Relaxed crystal structures

Sc4Pt3Cu (Pm), relaxed in r2SCAN:
{"group": "Pm", "cell": {"a": 5.231, "b": 4.376, "c": 6.423, "beta": 90.33}, "sites": [["Sc", "1a", 0, 0, 0], ["Sc", "1a", 0.2169, 0, 0.4894], ["Sc", "1b", 0.5022, 0.5, 0.8575], ["Sc", "1b", 0.7065, 0.5, 0.3589], ["Pt", "1a", 0.5165, 0, 0.1276], ["Pt", "1a", 0.7183, 0, 0.6446], ["Pt", "1b", 0.1891, 0.5, 0.2196], ["Cu", "1b", 0.0037, 0.5, 0.7099]]}

Pd6Pt3Cu (P21/m), relaxed in r2SCAN:
{"group": "P2_1/m", "cell": {"a": 8.668, "b": 3.9, "c": 8.693, "beta": 90.35}, "sites": [["Pd", "2e", 0.048, 0.25, 0.3945], ["Pd", "2e", 0.1479, 0.25, 0.7011], ["Pd", "2e", 0.2385, 0.25, 0.9986], ["Pd", "2e", 0.4473, 0.25, 0.6004], ["Pd", "2e", 0.6575, 0.25, 0.1974], ["Pd", "2e", 0.858, 0.25, 0.8101], ["Pt", "2e", 0.3491, 0.25, 0.2972], ["Pt", "2e", 0.5498, 0.25, 0.9002], ["Pt", "2e", 0.7514, 0.25, 0.5043], ["Cu", "2e", 0.9513, 0.25, 0.0983]]}

Pt3Cu3Al2 (Pmmm), relaxed in r2SCAN:
{"group": "Pmmm", "cell": {"a": 3.854, "b": 3.923, "c": 7.097}, "sites": [["Pt", "1a", 0, 0, 0], ["Pt", "1c", 0, 0, 0.5], ["Pt", "1f", 0.5, 0.5, 0], ["Cu", "1h", 0.5, 0.5, 0.5], ["Cu", "2r", 0, 0.5, 0.2565], ["Al", "2s", 0.5, 0, 0.2483]]}

Pt6Cu2Al (P42/mnm), relaxed in r2SCAN:
{"group": "P4_2/mnm", "cell": {"a": 8.073, "c": 3.921}, "sites": [["Pt", "4f", 0.3549, 0.3549, 0], ["Pt", "8i", 0.0103, 0.3245, 0], ["Cu", "4g", 0.3182, 0.6818, 0], ["Al", "2a", 0, 0, 0]]}
